Crystal record: BaSrAgCuO4 (Pmmm)

BaSrAgCuO4 was derived from Sr2AgCuO4 (C2/m; itself a constructed crystal) by replacing 50% of the Sr by Ba in an ordered pattern.

Structure relaxed by PBEsol in the program VASP. Also run on that structure: TASK (VASP). Relaxed separately: the machine-learned potential SevenNet-0 and r2SCAN (VASP).

Computing times, on virtual CPUs of a shared Intel Xeon server
Method | k-points | One run
PBEsol (VASP) | 6×6×10 | not given
TASK (VASP) | 6×6×10 | not given
r2SCAN (VASP) | 6×6×10 | not given
HSE06 (VASP) | 4×4×6 | not given
SevenNet-0 | n/a | under 1 s on 1 CPU
PBEsol+DMFT (w2dynamics) | 10×6×6 | 10 min on 8 CPUs
One run is the wall time to compute the 8-atom cell from scratch, at fixed geometry with those k-points, plus any analysis of its bands, orbitals and charges, which differs between methods. DMFT's k-points and times are for primitive cells, which can have fewer atoms, and one run covers its bands and all the iterations of its loop.

TASK is a meta-GGA for band gaps, whose exchange depends strongly on the kinetic energy density, with LDA correlation. The density of states is a broadened average over interpolated bands, and can be 20% or more from the value at the Fermi level itself.

Property | Method and value
Formation energy (eV/atom) | PBEsol gives −1.667, SevenNet-0 gives −1.594, r2SCAN gives −1.798
Volume per atom (Å³) | PBEsol gives 14.62, SevenNet-0 gives 15.56, r2SCAN gives 14.97
Bulk modulus (GPa) | PBEsol gives 106, SevenNet-0 gives 79
Density of states within 0.4 eV of E_F (states/eV per atom) | PBEsol gives 0.24, TASK gives 0.16, r2SCAN gives 0.17
Shear modulus (GPa) | PBEsol gives 56, SevenNet-0 gives 36
Debye temperature from elasticity (K) | PBEsol gives 399, SevenNet-0 gives 321

It has no band gap in PBEsol, and the states at the Fermi level are mainly O p, Cu d and Ag d. Dynamical mean-field theory (PBEsol+DMFT in w2dynamics; U = 9.4 eV and J = 0.98 eV on Cu d; a static U of 8 eV on O p) describes the paramagnet at 600 K. Such results depend on U and J, and some true Mott insulators stay metals. The paramagnet is a Fermi liquid. It has a mass enhancement of 1.0 and no large unscreened d moment.

At 0 K, SevenNet-0 finds a vibration that is very soft or unstable. Its PBEsol energy of mixing from Sr2AgCuO4 and Ba2AgCuO4 in the P4/mmm structure is +5 meV/atom.

The crystal is orthorhombic, Pmmm (No. 47), with a = 3.526 Å, b = 5.721 Å, c = 5.795 Å. Its sites are O 4u (0, 0.256, 0.272); Cu 1g (0, 1/2, 1/2); Ba 1f (1/2, 1/2, 0); Sr 1d (1/2, 0, 1/2); Ag 1a (0, 0, 0).